Relaxed crystal structures

BaFe2Se3 (Amm2), relaxed in r2SCAN+rVV10:
{"group": "Amm2", "cell": {"a": 5.397, "b": 9.13, "c": 12.032}, "sites": [["Ba", "2a", 0, 0, 0], ["Ba", "2b", 0.5, 0, 0.3763], ["Fe", "8f", 0.2357, 0.1432, 0.6874], ["Se", "2a", 0, 0, 0.5477], ["Se", "2b", 0.5, 0, 0.8101], ["Se", "4d", 0, 0.2096, 0.3134], ["Se", "4e", 0.5, 0.2105, 0.07]]}

BaFe2OSe2 (Pmmn), relaxed in r2SCAN+rVV10:
{"group": "Pmmn", "origin": 2, "cell": {"a": 4.117, "b": 9.686, "c": 6.694}, "sites": [["Ba", "2a", 0.25, 0.25, 0.5138], ["Fe", "4e", 0.25, 0.5875, 0.8832], ["Se", "4e", 0.25, 0.5394, 0.2392], ["O", "2b", 0.25, 0.75, 0.7376]]}

BaCo2Se3 (Cmcm), relaxed in r2SCAN+rVV10:
{"group": "Cmcm", "cell": {"a": 9.26, "b": 11.452, "c": 5.506}, "sites": [["Ba", "4c", 0, 0.1848, 0.25], ["Co", "8e", 0.3417, 0, 0], ["Se", "4c", 0, 0.6163, 0.25], ["Se", "8g", 0.2061, 0.8739, 0.25]]}

BaFeAlSe4 (P-1), relaxed in r2SCAN+rVV10:
{"group": "P-1", "cell": {"a": 6.439, "b": 6.363, "c": 11.884, "alpha": 62.37, "beta": 62.41, "gamma": 77.96}, "sites": [["Ba", "2i", 0.5043, 0.5056, 0.3037], ["Fe", "2i", 0.0083, -0.0011, 0.1163], ["Al", "2i", 0.0079, -0.001, 0.369], ["Se", "2i", 0.9479, 0.3272, 0.9332], ["Se", "2i", 0.327, 0.0511, 0.1526], ["Se", "2i", 0.6769, 0.9464, 0.3431], ["Se", "2i", 0.9508, 0.3248, 0.4304]]}

BaFeAlSe4 (P1), relaxed in r2SCAN+rVV10:
{"group": "P1", "cell": {"a": 6.47, "b": 6.439, "c": 12.121, "alpha": 62.07, "beta": 61.97, "gamma": 77.29}, "sites": [["Ba", "1a", 0.5, 0.5, 0.37], ["Ba", "1a", 0.502, 0.4944, 0.8666], ["Fe", "1a", -0.0002, -0.001, 0.1121], ["Fe", "1a", 0.0028, -0.006, 0.8753], ["Al", "1a", -0.0015, -0.0005, 0.3661], ["Al", "1a", 0.0021, -0.0035, 0.6211], ["Se", "1a", 0.001, 0.3252, 0.9105], ["Se", "1a", 0.0025, 0.6683, 0.0765], ["Se", "1a", 0.3217, -0.0041, 0.1604], ["Se", "1a", 0.6754, 0.0052, 0.3198], ["Se", "1a", 0.9999, 0.3203, 0.4144], ["Se", "1a", -0.0001, 0.6755, 0.5732], ["Se", "1a", 0.3262, -0.0014, 0.6647], ["Se", "1a", 0.6798, 0.9881, 0.83]]}

BaFeGaSe4 (P1), relaxed in r2SCAN+rVV10:
{"group": "P1", "cell": {"a": 6.468, "b": 6.424, "c": 12.171, "alpha": 61.87, "beta": 61.88, "gamma": 77.18}, "sites": [["Ba", "1a", 0.5, 0.5, 0.377], ["Ba", "1a", 0.5033, 0.4964, 0.8733], ["Fe", "1a", 0.0006, 0.0023, 0.1174], ["Fe", "1a", 0.0051, -0.0061, 0.8827], ["Ga", "1a", -0.0032, 0.0026, 0.3711], ["Ga", "1a", 0.0023, -0.0034, 0.6299], ["Se", "1a", 0.0038, 0.3285, 0.915], ["Se", "1a", 0.0042, 0.668, 0.0844], ["Se", "1a", 0.324, -0.0029, 0.1649], ["Se", "1a", 0.6725, 0.0099, 0.3232], ["Se", "1a", -0.0011, 0.3245, 0.4218], ["Se", "1a", -0.0007, 0.6744, 0.5796], ["Se", "1a", 0.3299, -0.0001, 0.6726], ["Se", "1a", 0.6783, 0.9863, 0.8409]]}

LiBaFeSe3 (C2/m), relaxed in r2SCAN+rVV10:
{"group": "C2/m", "cell": {"a": 11.467, "b": 9.228, "c": 5.704, "beta": 86.66}, "sites": [["Ba", "4i", 0.1773, 0, 0.2351], ["Fe", "4g", 0, 0.3432, 0], ["Li", "4h", 0, 0.3408, 0.5], ["Se", "4i", 0.6189, 0, 0.2175], ["Se", "8j", 0.8763, 0.2027, 0.248]]}

LiBaFeSe3 (C2/m), relaxed in HSE06:
{"group": "C2/m", "cell": {"a": 11.834, "b": 9.311, "c": 5.722, "beta": 93.66}, "sites": [["Li", "4g", 0, 0.1619, 0], ["Ba", "4i", 0.3126, 0, 0.7264], ["Fe", "4h", 0, 0.1607, 0.5], ["Se", "4i", 0.1143, 0, 0.2816], ["Se", "8j", 0.1243, 0.2957, 0.7477]]}
